Relaxed structures from a DFT study of an O vacancy holding one H in amorphous In-Ga-Zn oxide (In:Ga:Zn = 5:1:3)

They can include metastable forms and reference structures, such as a clean host or a free molecule. Learned potentials proposed many of the starting structures, and made any amorphous part.

A periodic cell (Ga8HIn40O95Zn24, charge -1), relaxed in r2SCAN:
168
Lattice="13.0195 0 0 0 13.0195 0 0 0 13.0195" pbc="T T T"
O 5.549 0.465 0.096
O 10.82 10.483 0.106
In 1.234 1.014 0.225
O 0.53 8.441 0.252
In 2.675 8.87 0.393
O 9.501 2.309 0.511
O 4.165 4.992 0.503
O 11.085 7.236 0.51
O 12.155 0.53 0.593
In 12.841 6.139 0.636
In 8.951 7.301 0.57
O 6.932 7.923 0.585
In 3.857 12.317 0.642
In 11.6 2.721 0.754
In 7.89 3.727 0.77
In 2.275 4.021 0.854
Ga 6.23 9.577 0.941
O 2.476 10.842 0.884
In 5.151 6.829 1.004
O 5.935 3.018 1.222
O 0.628 2.728 1.36
In 11.808 9.081 1.404
Zn 9.064 0.623 1.458
Zn 9.354 10.783 1.522
O 4.699 8.89 1.733
O 7.368 10.873 1.683
O 2.333 0.488 1.986
Zn 5.759 1.141 2.003
O 9.618 8.936 2.036
Zn 12.101 12.705 2.352
O 11.021 3.699 2.517
O 10.124 12.358 2.537
O 8.831 6.259 2.622
O 2.108 8.637 2.607
Zn 1.624 10.688 2.597
O 12.712 10.857 2.576
O 4.846 12.449 2.642
O 7.587 0.618 2.714
O 2.894 3.322 2.666
O 7.919 3.851 2.842
In 4.812 4.021 2.781
O 5.614 5.907 2.764
Ga 1.582 2.051 3.23
In 12.589 4.987 3.286
Ga 9.625 4.433 3.447
O 0.051 0.897 3.528
H 2.635 5.98 3.454
O 11.975 8.406 3.47
In 6.57 11.653 3.519
O 5.441 2.158 3.669
Zn 7.255 5.812 3.653
In 9.998 7.658 3.679
In 3.899 9.085 3.664
Zn 0.922 7.769 3.774
Zn 3.247 12.756 3.79
In 7.528 2.138 4.153
O 0.719 3.503 4.23
O 2.719 10.91 4.214
O 10.767 5.697 4.313
O 5.68 10.009 4.403
Zn 9.575 12.297 4.379
In 12.288 10.271 4.589
O 2.733 1.323 4.801
O 9.153 3.298 4.945
In 2.168 4.896 4.852
O 4.214 4.343 4.979
O 0.505 6.326 4.95
O 4.296 7.624 5.147
O 7.752 12.405 5.13
Ga 12.78 0.638 5.276
O 10.369 10.733 5.278
O 10.863 0.6 5.519
O 6.95 5.594 5.547
O 9.12 7.937 5.538
O 0.818 9.156 5.456
In 4.573 2.352 5.561
O 0.115 11.904 5.757
Zn 4.975 5.918 5.884
O 6.673 2.399 6.031
Zn 10.38 2.376 6.113
Zn 10.816 5.784 6.231
In 5.34 9.03 6.263
In 1.932 10.702 6.393
Zn 0.392 7.555 6.484
O 11.458 3.967 6.626
O 0.414 1.683 6.656
In 7.807 3.985 6.725
Zn 7.95 6.896 6.739
O 3.261 12.284 6.776
O 1.55 4.477 6.942
Ga 7.327 12.095 6.912
In 10.178 8.905 6.992
In 10.901 12.056 6.993
In 2.301 0.98 7.22
Ga 0.081 3.437 7.216
O 11.579 7.26 7.262
O 3.579 9.613 7.325
O 6.288 10.623 7.294
O 9.189 5.439 7.379
O 3.837 2.324 7.485
O 6.432 7.764 7.5
O 11.636 10.155 7.553
O 9.248 2.519 7.705
O 6.328 0.3 7.841
O 4.448 5.487 7.779
O 8.942 11.89 7.834
Zn 4.515 11.373 7.927
O 1.243 7.594 8.211
Zn 7.628 1.669 8.364
In 2.164 5.605 8.586
O 8.92 8.6 8.613
O 11.989 12.755 8.577
O 6.839 3.524 8.675
In 10.386 4.088 8.694
O 1.447 10.651 8.677
Zn 7.033 9.366 8.758
O 12.329 3.138 8.935
In 4.72 3.63 8.898
In 5.415 6.811 9.225
In 2.795 8.857 9.193
O 1.709 0.693 9.28
In 12.332 7.167 9.298
In 12.395 10.821 9.334
O 5.141 8.879 9.633
Zn 5.682 0.26 9.697
Ga 8.659 11.84 9.722
In 12.577 1.265 9.792
O 0.377 5.508 9.763
O 7.459 6.394 9.763
O 3.289 6.881 9.834
O 4.366 11.801 9.836
O 10.496 6.115 9.928
Ga 9.016 7.313 9.94
O 2.822 4.01 9.953
O 7.889 0.53 10.054
O 7.267 10.756 10.148
O 4.785 1.886 10.321
O 12.086 8.93 10.41
O 10.26 11.22 10.423
In 2.222 11.766 10.379
O 9.404 3.634 10.495
In 7.4 4.501 10.56
O 5.305 4.999 10.633
In 2.641 1.993 10.661
Zn 5.411 10.349 10.817
O 10.946 1.086 11.109
Zn 0.284 4.175 11.112
O 2.349 9.701 11.137
O 0.06 11.549 11.237
O 0.62 2.213 11.416
Zn 10.34 9.506 11.391
In 8.989 1.672 11.452
In 3.433 5.65 11.555
O 9.111 8.125 11.582
Zn 10.246 5.072 11.67
Zn 0.449 9.573 11.697
O 7.221 2.867 11.891
O 2.625 0.023 11.988
In 11.172 12.304 12.113
In 5.199 2.453 12.358
O 1.46 5.311 12.446
O 11.833 4.424 12.507
O 3.871 7.496 12.533
O 3.132 2.544 12.651
O 8.536 5.36 12.657
O 5.548 10.78 12.696
O 8.802 12.754 12.727
Zn 6.995 12.15 12.839

A periodic cell (Ga8HIn40O95Zn24, charge -1), relaxed in HSE06:
168
Lattice="13.0195 0 0 0 13.0195 0 0 0 13.0195" pbc="T T T"
O 5.521 0.456 0.119
O 10.824 10.486 0.111
In 1.209 1.019 0.215
O 0.533 8.461 0.264
In 2.67 8.859 0.415
O 9.507 2.317 0.505
O 4.145 5.019 0.518
O 11.096 7.243 0.521
O 12.148 0.535 0.59
In 12.829 6.127 0.647
In 8.964 7.295 0.574
O 6.945 7.911 0.602
In 7.887 3.723 0.748
In 3.818 12.36 0.678
In 11.595 2.736 0.763
In 2.272 4.009 0.835
Ga 6.245 9.569 0.949
O 2.525 10.823 0.899
In 5.153 6.842 1.01
O 5.936 3.03 1.193
O 0.622 2.73 1.333
In 11.809 9.083 1.402
Zn 9.06 0.631 1.47
Zn 9.36 10.783 1.543
O 7.368 10.862 1.722
O 4.724 8.879 1.752
O 2.32 0.475 1.959
Zn 5.765 1.154 2.017
O 9.631 8.931 2.04
Zn 12.106 12.716 2.357
O 11.034 3.71 2.518
O 10.124 12.367 2.546
O 2.9 3.291 2.622
O 8.849 6.273 2.648
O 2.124 8.631 2.613
Zn 1.63 10.681 2.592
O 12.719 10.864 2.584
O 7.591 0.651 2.739
In 4.786 4.04 2.741
O 4.853 12.469 2.669
O 7.939 3.876 2.808
O 5.612 5.9 2.751
Ga 1.599 2.051 3.241
In 12.602 4.987 3.286
Ga 9.638 4.462 3.43
H 2.595 5.944 3.414
O 0.072 0.897 3.545
O 11.981 8.423 3.461
In 6.555 11.64 3.534
O 5.439 2.221 3.648
Zn 7.249 5.814 3.641
In 10.019 7.666 3.682
In 3.903 9.083 3.666
Zn 0.915 7.779 3.775
Zn 3.253 12.742 3.819
In 7.515 2.206 4.119
O 0.738 3.515 4.214
O 2.716 10.899 4.219
O 10.793 5.707 4.306
O 5.658 10.01 4.421
Zn 9.577 12.292 4.39
In 12.296 10.283 4.585
O 2.759 1.333 4.785
O 9.148 3.324 4.922
In 2.155 4.91 4.865
O 4.185 4.364 4.971
O 0.517 6.334 4.958
O 4.285 7.632 5.149
O 7.749 12.34 5.127
Ga 12.791 0.634 5.291
O 10.4 10.745 5.283
O 10.881 0.604 5.542
In 4.569 2.389 5.537
O 6.953 5.593 5.544
O 9.164 7.938 5.545
O 0.801 9.169 5.471
O 0.123 11.902 5.76
Zn 4.976 5.92 5.886
O 6.664 2.424 5.993
Zn 10.368 2.39 6.089
Zn 10.817 5.777 6.23
In 5.316 9.027 6.271
In 1.919 10.703 6.402
Zn 0.401 7.56 6.498
O 0.451 1.69 6.65
O 11.464 3.963 6.626
In 7.799 3.984 6.719
Zn 7.952 6.902 6.721
O 3.235 12.282 6.783
Ga 7.325 12.074 6.91
O 1.535 4.491 6.959
In 10.197 8.88 7.021
In 10.899 12.053 7.002
In 2.32 0.987 7.242
Ga 0.079 3.432 7.224
O 11.59 7.25 7.279
O 3.559 9.605 7.331
O 6.267 10.618 7.289
O 9.184 5.426 7.373
O 3.851 2.329 7.463
O 6.42 7.757 7.484
O 11.606 10.162 7.583
O 9.234 2.534 7.682
O 6.351 0.301 7.831
O 4.45 5.487 7.789
O 8.943 11.895 7.828
Zn 4.492 11.352 7.926
O 1.246 7.586 8.232
Zn 7.643 1.666 8.375
In 2.154 5.601 8.607
O 8.911 8.559 8.602
O 11.991 12.752 8.581
O 6.821 3.519 8.66
In 10.373 4.076 8.681
Zn 7.028 9.355 8.741
O 1.444 10.657 8.686
O 12.301 3.118 8.922
In 4.706 3.633 8.892
In 5.412 6.803 9.221
In 2.79 8.847 9.201
O 1.717 0.7 9.288
In 12.33 7.154 9.306
In 12.405 10.823 9.336
O 5.138 8.86 9.629
Zn 5.653 0.261 9.657
Ga 8.662 11.843 9.715
In 12.57 1.264 9.791
O 0.366 5.499 9.763
O 7.448 6.38 9.78
O 3.287 6.871 9.843
O 4.357 11.793 9.833
O 2.822 4.003 9.945
O 10.491 6.103 9.917
Ga 9.009 7.293 9.946
O 7.916 0.535 10.053
O 7.271 10.756 10.11
O 4.776 1.882 10.315
O 12.094 8.921 10.398
O 10.252 11.221 10.434
In 2.222 11.763 10.386
O 9.388 3.626 10.477
In 7.383 4.477 10.531
O 5.296 4.995 10.627
In 2.636 1.999 10.664
Zn 5.43 10.341 10.808
O 10.946 1.066 11.106
Zn 0.287 4.182 11.132
O 2.348 9.703 11.122
O 0.053 11.54 11.234
O 0.619 2.212 11.402
Zn 10.347 9.503 11.391
In 8.998 1.663 11.459
In 3.442 5.66 11.567
O 9.128 8.108 11.583
Zn 10.234 5.054 11.656
Zn 0.456 9.561 11.686
O 7.223 2.863 11.876
O 2.597 0.022 11.997
In 11.179 12.295 12.111
In 5.209 2.424 12.348
O 11.825 4.425 12.512
O 1.462 5.318 12.456
O 3.151 2.558 12.627
O 3.863 7.501 12.553
O 8.555 5.357 12.679
O 5.597 10.754 12.688
O 8.783 12.77 12.743
Zn 6.984 12.148 12.865

A periodic cell (Ga8HIn40O95Zn24, charge +1), relaxed in r2SCAN:
168
Lattice="13.0195 0 0 0 13.0195 0 0 0 13.0195" pbc="T T T"
In 1.029 0.795 0.128
O 10.803 10.473 0.093
Zn 6.915 12.453 0.156
O 0.607 8.404 0.269
O 5.373 0.749 0.417
O 11.138 7.321 0.428
O 7.033 8.048 0.408
O 9.47 2.379 0.535
In 9.037 7.383 0.474
In 2.764 8.603 0.505
O 12.01 0.495 0.624
In 12.839 6.174 0.565
In 3.848 12.2 0.6
In 11.564 2.722 0.737
In 7.886 3.929 0.731
O 5.706 4.347 0.796
Ga 6.245 9.661 0.834
In 5.515 6.71 0.922
O 2.574 10.629 0.896
In 2.098 3.967 0.983
O 0.624 2.549 1.296
In 11.868 9.132 1.374
Zn 9.075 0.694 1.516
Zn 9.342 10.784 1.529
O 4.772 8.848 1.566
O 7.346 10.929 1.651
O 2.119 0.159 1.852
O 9.648 8.936 2.024
O 3.242 2.67 2.228
Zn 4.709 1.294 2.269
H 2.725 6.312 2.432
Zn 12.027 12.724 2.413
O 2.783 5.317 2.504
O 12.769 10.89 2.536
Zn 1.684 11.269 2.491
O 11.086 3.634 2.55
O 8.877 6.222 2.583
O 2.389 7.973 2.56
O 10.098 12.342 2.567
O 7.554 0.563 2.699
O 7.941 3.855 2.766
In 4.693 4.307 2.805
O 4.681 12.454 2.843
O 5.62 6.183 2.892
Ga 1.707 1.812 3.144
In 12.657 4.964 3.196
Ga 9.669 4.431 3.401
O 12.037 8.405 3.41
O 5.534 2.499 3.498
In 3.944 9.002 3.538
In 6.557 11.748 3.484
O 0.121 0.802 3.578
In 10.052 7.628 3.633
Zn 7.301 5.825 3.668
Zn 0.935 7.882 3.739
O 0.97 3.446 3.931
In 7.552 2.138 4.007
O 2.613 10.686 4.154
O 10.863 5.677 4.275
O 5.611 10.065 4.343
Zn 9.57 12.226 4.41
Zn 3.439 12.41 4.447
In 12.347 10.287 4.53
O 2.89 1.263 4.699
O 0.727 6.263 4.814
O 9.16 3.299 4.887
O 4.129 4.419 4.952
In 2.123 4.756 5.006
O 4.228 7.622 5.144
O 7.771 12.334 5.137
Ga 12.812 0.583 5.33
O 10.434 10.674 5.294
In 4.631 2.396 5.45
O 10.91 0.548 5.545
O 9.181 7.835 5.5
O 0.766 9.069 5.451
O 6.938 5.57 5.552
O 0.169 11.844 5.792
O 6.684 2.335 5.905
Zn 5.002 5.99 5.919
Zn 10.367 2.336 6.052
Zn 10.782 5.724 6.202
In 5.311 9.042 6.194
Zn 0.434 7.427 6.435
In 1.873 10.562 6.473
O 0.516 1.679 6.635
O 11.47 3.898 6.626
O 3.284 12.234 6.568
In 7.801 3.931 6.656
Zn 7.962 6.902 6.791
In 10.255 8.857 6.909
Ga 7.341 12.07 6.909
O 1.462 4.455 6.989
In 10.911 12.005 7.03
O 11.643 7.186 7.212
In 2.376 0.938 7.255
Ga 0.049 3.364 7.32
O 9.179 5.383 7.347
O 3.595 9.622 7.348
O 6.286 10.598 7.251
O 3.888 2.311 7.373
O 6.35 7.731 7.457
O 9.238 2.48 7.649
O 11.625 10.118 7.644
O 6.327 0.276 7.831
O 4.403 5.488 7.769
O 8.953 11.912 7.843
Zn 4.541 11.383 7.873
O 1.296 7.603 8.171
Zn 7.667 1.617 8.354
O 8.881 8.447 8.428
O 6.834 3.475 8.618
In 2.185 5.643 8.552
O 12.063 12.741 8.565
In 10.349 4.05 8.661
Zn 7.027 9.31 8.687
O 1.485 10.662 8.694
In 4.725 3.592 8.83
O 12.306 3.116 9.016
In 5.398 6.796 9.244
In 2.863 8.845 9.233
O 1.791 0.685 9.288
In 12.365 7.175 9.274
In 12.448 10.828 9.382
Zn 5.71 0.305 9.698
O 7.444 6.363 9.729
O 5.14 8.87 9.695
Ga 8.659 11.825 9.724
In 12.599 1.219 9.825
O 2.786 3.94 9.755
O 0.423 5.531 9.78
O 4.388 11.837 9.775
O 10.518 6.087 9.854
O 3.296 6.853 9.912
Ga 9.021 7.274 9.857
O 7.885 0.517 10.075
O 7.311 10.672 10.063
O 4.817 1.899 10.377
O 12.202 8.937 10.444
O 10.283 11.222 10.414
In 2.289 11.787 10.388
O 9.364 3.606 10.468
In 7.385 4.46 10.5
O 5.293 4.926 10.606
In 2.69 2.025 10.699
Zn 5.494 10.435 10.775
O 10.954 1.093 11.127
Zn 0.226 4.152 11.079
O 2.456 9.713 11.152
O 0.135 11.617 11.297
O 0.675 2.168 11.426
In 3.326 5.377 11.442
Zn 10.433 9.478 11.357
In 8.985 1.668 11.495
O 9.17 8.131 11.462
Zn 10.254 5.069 11.592
Zn 0.585 9.585 11.74
O 2.698 0.139 12.006
O 7.247 2.879 11.979
In 11.084 12.294 12.12
In 5.251 2.632 12.408
O 3.317 3.314 12.385
O 11.807 4.401 12.474
O 1.41 5.24 12.473
O 8.589 5.467 12.571
O 5.549 10.997 12.678
O 8.762 12.823 12.775
O 3.788 6.866 12.866

A periodic cell (Ga8HIn40O95Zn24, charge +1), relaxed in HSE06:
168
Lattice="13.0195 0 0 0 13.0195 0 0 0 13.0195" pbc="T T T"
In 1.03 0.811 0.127
O 10.818 10.475 0.1
Zn 6.896 12.443 0.167
O 0.623 8.413 0.276
O 5.344 0.75 0.412
O 11.157 7.331 0.44
O 7.044 8.045 0.435
O 9.473 2.382 0.528
In 9.055 7.391 0.478
O 12.022 0.497 0.611
In 12.834 6.164 0.576
In 2.764 8.575 0.565
In 3.833 12.201 0.576
In 11.555 2.733 0.746
In 7.877 3.931 0.713
O 5.703 4.34 0.78
In 5.519 6.719 0.924
Ga 6.245 9.658 0.854
O 2.608 10.606 0.892
In 2.087 3.959 0.962
O 0.611 2.558 1.276
In 11.878 9.132 1.376
Zn 9.068 0.69 1.521
Zn 9.348 10.777 1.542
O 4.785 8.834 1.594
O 7.342 10.924 1.673
O 2.125 0.149 1.822
O 9.66 8.925 2.029
O 3.217 2.669 2.214
Zn 4.683 1.29 2.276
O 2.784 5.312 2.447
H 2.718 6.3 2.411
Zn 12.04 12.723 2.402
O 11.089 3.653 2.546
O 12.778 10.888 2.543
Zn 1.696 11.259 2.475
O 8.894 6.227 2.636
O 2.404 7.971 2.593
O 10.106 12.342 2.568
O 7.571 0.571 2.739
O 7.954 3.868 2.736
In 4.665 4.312 2.783
O 5.62 6.157 2.871
O 4.696 12.459 2.857
Ga 1.712 1.821 3.155
In 12.663 4.969 3.194
Ga 9.676 4.457 3.392
O 12.045 8.419 3.408
O 5.516 2.528 3.473
In 6.556 11.749 3.497
O 0.139 0.801 3.583
In 10.074 7.633 3.644
In 3.955 9.011 3.557
Zn 7.289 5.825 3.669
Zn 0.937 7.877 3.759
O 0.969 3.458 3.925
In 7.533 2.186 3.975
O 2.618 10.685 4.149
O 10.892 5.683 4.279
O 5.605 10.077 4.364
Zn 9.575 12.219 4.412
Zn 3.446 12.407 4.449
In 12.357 10.296 4.531
O 2.914 1.273 4.677
O 0.747 6.26 4.834
O 9.149 3.318 4.866
O 4.095 4.428 4.938
In 2.096 4.731 5.048
O 4.256 7.638 5.147
O 7.776 12.28 5.142
Ga 12.82 0.577 5.334
O 10.463 10.688 5.298
In 4.625 2.42 5.43
O 9.215 7.843 5.511
O 0.761 9.083 5.466
O 10.927 0.556 5.564
O 6.934 5.566 5.557
O 0.182 11.844 5.783
O 6.669 2.361 5.863
Zn 4.994 5.989 5.917
Zn 10.354 2.35 6.03
Zn 10.79 5.721 6.209
In 5.315 9.047 6.207
Zn 0.443 7.44 6.451
In 1.87 10.575 6.475
O 0.541 1.681 6.625
In 7.796 3.927 6.644
O 11.469 3.894 6.634
O 3.27 12.245 6.572
Zn 7.964 6.902 6.777
In 10.262 8.84 6.941
Ga 7.343 12.058 6.913
O 1.448 4.446 7.017
In 10.901 12.01 7.038
O 11.652 7.187 7.231
In 2.387 0.947 7.267
Ga 0.038 3.347 7.332
O 9.174 5.368 7.343
O 3.586 9.624 7.345
O 6.28 10.597 7.26
O 3.888 2.322 7.352
O 6.351 7.729 7.456
O 9.223 2.493 7.63
O 11.588 10.133 7.664
O 6.343 0.28 7.823
O 4.395 5.49 7.774
Zn 4.531 11.377 7.869
O 8.952 11.924 7.851
O 1.304 7.59 8.189
Zn 7.678 1.613 8.361
O 8.881 8.426 8.44
O 6.811 3.469 8.597
In 2.176 5.637 8.573
O 12.057 12.739 8.571
In 10.332 4.038 8.653
Zn 7.028 9.306 8.694
O 1.473 10.68 8.666
In 4.708 3.598 8.82
O 12.274 3.089 9.008
In 5.398 6.79 9.239
In 2.868 8.836 9.221
O 1.8 0.695 9.284
In 12.362 7.16 9.283
In 12.457 10.826 9.372
Zn 5.694 0.313 9.677
O 5.139 8.853 9.692
Ga 8.657 11.83 9.732
In 12.581 1.214 9.832
O 2.787 3.94 9.76
O 0.409 5.518 9.773
O 7.436 6.351 9.757
O 4.383 11.839 9.769
O 10.512 6.075 9.85
O 3.297 6.847 9.912
Ga 9.016 7.257 9.871
O 7.896 0.526 10.077
O 7.306 10.68 10.059
O 4.806 1.904 10.377
O 12.213 8.928 10.427
O 10.271 11.224 10.43
In 2.282 11.793 10.361
O 9.343 3.6 10.456
In 7.364 4.43 10.461
O 5.286 4.923 10.588
In 2.687 2.028 10.698
Zn 5.49 10.432 10.769
O 10.942 1.072 11.128
Zn 0.232 4.157 11.097
O 2.451 9.741 11.09
O 0.124 11.607 11.275
O 0.677 2.161 11.411
In 3.338 5.385 11.447
Zn 10.445 9.478 11.355
In 8.983 1.659 11.508
O 9.188 8.122 11.468
Zn 10.243 5.053 11.588
Zn 0.608 9.568 11.723
O 2.675 0.131 11.993
O 7.24 2.887 11.969
In 11.106 12.282 12.114
In 5.247 2.631 12.405
O 3.319 3.32 12.377
O 11.805 4.399 12.478
O 1.415 5.252 12.473
O 8.626 5.475 12.619
O 5.548 10.982 12.69
O 8.733 12.838 12.785
O 3.805 6.882 12.863

A periodic cell (Ga8HIn40O95Zn24, charge +1), relaxed in r2SCAN:
168
Lattice="13.0195 0 0 0 13.0195 0 0 0 13.0195" pbc="T T T"
O 5.584 0.464 0.109
O 0.453 8.437 0.138
O 10.893 10.441 0.11
In 1.242 0.969 0.285
In 2.714 8.929 0.37
O 9.517 2.277 0.52
O 12.16 0.512 0.628
O 11.183 6.872 0.644
In 8.886 7.261 0.593
O 6.91 7.93 0.589
In 3.908 12.294 0.65
In 11.625 2.741 0.671
O 4.14 5.016 0.693
In 7.915 3.692 0.781
O 2.433 10.893 0.891
In 2.213 4.022 0.967
Ga 6.245 9.597 0.958
In 5.131 6.867 1.104
O 5.951 3.019 1.225
H 11.224 6.116 1.26
O 0.614 2.689 1.436
Zn 9.085 0.595 1.484
In 11.898 9.1 1.47
Zn 9.391 10.724 1.508
O 4.702 8.95 1.747
O 7.419 10.838 1.714
O 9.747 8.836 1.944
Zn 5.77 1.144 2.02
O 2.381 0.582 2.054
O 11.029 3.926 2.313
Zn 12.077 12.685 2.387
O 2.131 8.635 2.548
O 8.854 6.278 2.649
Zn 1.639 10.712 2.625
O 12.724 10.829 2.615
O 10.118 12.297 2.551
O 7.593 0.625 2.728
In 4.788 4.048 2.724
O 4.861 12.448 2.655
O 7.943 3.886 2.847
O 2.757 3.549 2.894
O 5.581 5.949 2.873
In 12.697 4.97 3.233
Ga 1.535 2.019 3.265
Ga 9.676 4.452 3.437
O 12.024 8.361 3.494
In 6.591 11.648 3.534
O 0.065 0.803 3.584
O 5.422 2.223 3.651
Zn 7.265 5.793 3.673
In 10.037 7.643 3.715
Zn 0.95 7.769 3.725
In 3.901 9.136 3.679
Zn 3.264 12.78 3.816
In 7.541 2.176 4.125
O 2.719 10.929 4.231
O 10.853 5.685 4.332
O 0.566 3.374 4.352
O 5.682 10.022 4.436
Zn 9.581 12.255 4.399
In 12.321 10.25 4.647
O 2.74 1.35 4.85
O 9.205 3.299 4.92
O 0.928 6.274 4.9
O 4.147 4.398 5.028
In 2.11 4.556 5.068
O 4.252 7.65 5.147
O 7.767 12.377 5.148
Ga 12.778 0.613 5.34
O 10.381 10.681 5.298
O 10.861 0.568 5.549
O 9.099 7.927 5.533
O 0.859 9.118 5.461
In 4.601 2.366 5.558
O 6.909 5.578 5.567
O 0.123 11.875 5.824
Zn 4.944 5.965 5.894
O 6.687 2.384 6.008
Zn 10.346 2.335 6.132
Zn 10.78 5.726 6.242
In 5.33 9.029 6.282
Zn 0.523 7.462 6.436
In 1.944 10.686 6.425
In 7.782 3.979 6.729
Zn 7.921 6.891 6.725
O 0.398 1.648 6.752
O 11.418 3.917 6.768
O 3.269 12.271 6.808
Ga 7.316 12.087 6.922
In 10.174 8.886 6.977
In 10.874 12.027 7.02
O 1.443 4.478 7.119
O 11.641 7.237 7.159
In 2.325 0.972 7.252
Ga 0.035 3.366 7.344
O 6.296 10.606 7.33
O 9.155 5.442 7.374
O 3.576 9.597 7.364
O 3.807 2.388 7.461
O 6.421 7.753 7.528
O 11.621 10.127 7.596
O 9.211 2.509 7.714
O 6.306 0.296 7.844
O 4.396 5.515 7.825
O 8.924 11.879 7.859
Zn 4.531 11.365 7.951
O 1.244 7.504 8.234
Zn 7.604 1.657 8.372
In 2.26 5.655 8.627
O 8.95 8.564 8.641
O 11.972 12.775 8.581
O 6.798 3.527 8.669
In 10.326 4.088 8.709
O 1.459 10.626 8.73
Zn 7.055 9.35 8.768
In 4.678 3.625 8.918
O 12.411 3.25 9.139
In 12.273 7.256 9.197
O 1.729 0.702 9.315
In 5.412 6.83 9.27
In 2.819 8.87 9.253
In 12.402 10.851 9.341
Zn 5.674 0.281 9.712
O 5.131 8.893 9.66
Ga 8.647 11.826 9.74
In 12.59 1.222 9.845
O 10.486 6.072 9.869
O 7.425 6.405 9.873
O 3.306 6.902 9.93
O 4.39 11.808 9.861
O 2.686 4.028 9.973
Ga 9.02 7.277 9.963
O 7.847 0.503 10.079
O 7.324 10.675 10.21
O 4.754 1.904 10.33
O 0.28 5.97 10.419
O 12.097 8.958 10.428
O 10.266 11.247 10.444
In 2.26 11.802 10.392
O 9.352 3.597 10.485
In 7.361 4.467 10.561
In 2.638 1.994 10.738
O 5.258 4.938 10.665
Zn 5.446 10.362 10.833
Zn 0.271 4.041 10.907
O 10.949 1.109 11.148
O 2.375 9.735 11.201
O 0.074 11.639 11.227
Zn 10.326 9.541 11.369
In 8.973 1.638 11.467
O 0.625 2.145 11.48
Zn 10.208 4.987 11.639
In 3.477 5.621 11.644
O 9.303 8.01 11.644
Zn 0.457 9.72 11.684
O 7.221 2.847 11.901
O 2.666 0.041 12.032
In 11.16 12.315 12.153
In 5.206 2.436 12.376
O 11.872 4.392 12.355
O 1.584 5.252 12.512
In 12.932 6.434 12.473
O 3.874 7.481 12.592
O 3.15 2.605 12.713
O 8.561 5.338 12.684
O 5.554 10.8 12.72
O 8.841 12.717 12.746
Zn 7.024 12.152 12.842
